Relaxed crystal structures

TiRe3 (P4/mmm), relaxed in r2SCAN:
{"group": "P4/mmm", "cell": {"a": 3.073, "c": 6.28}, "sites": [["Ti", "1a", 0, 0, 0], ["Re", "1b", 0, 0, 0.5], ["Re", "2h", 0.5, 0.5, 0.2485]]}

TiV3 (Immm), relaxed in r2SCAN:
{"group": "Immm", "cell": {"a": 3.094, "b": 4.4, "c": 8.727}, "sites": [["Ti", "2a", 0, 0, 0], ["V", "2c", 0.5, 0.5, 0], ["V", "4j", 0.5, 0, 0.2541]]}

TiV3 (Immm), no spin, relaxed in r2SCAN:
{"group": "Immm", "cell": {"a": 3.042, "b": 4.433, "c": 8.405}, "sites": [["Ti", "2a", 0, 0, 0], ["V", "2c", 0.5, 0.5, 0], ["V", "4j", 0.5, 0, 0.2645]]}
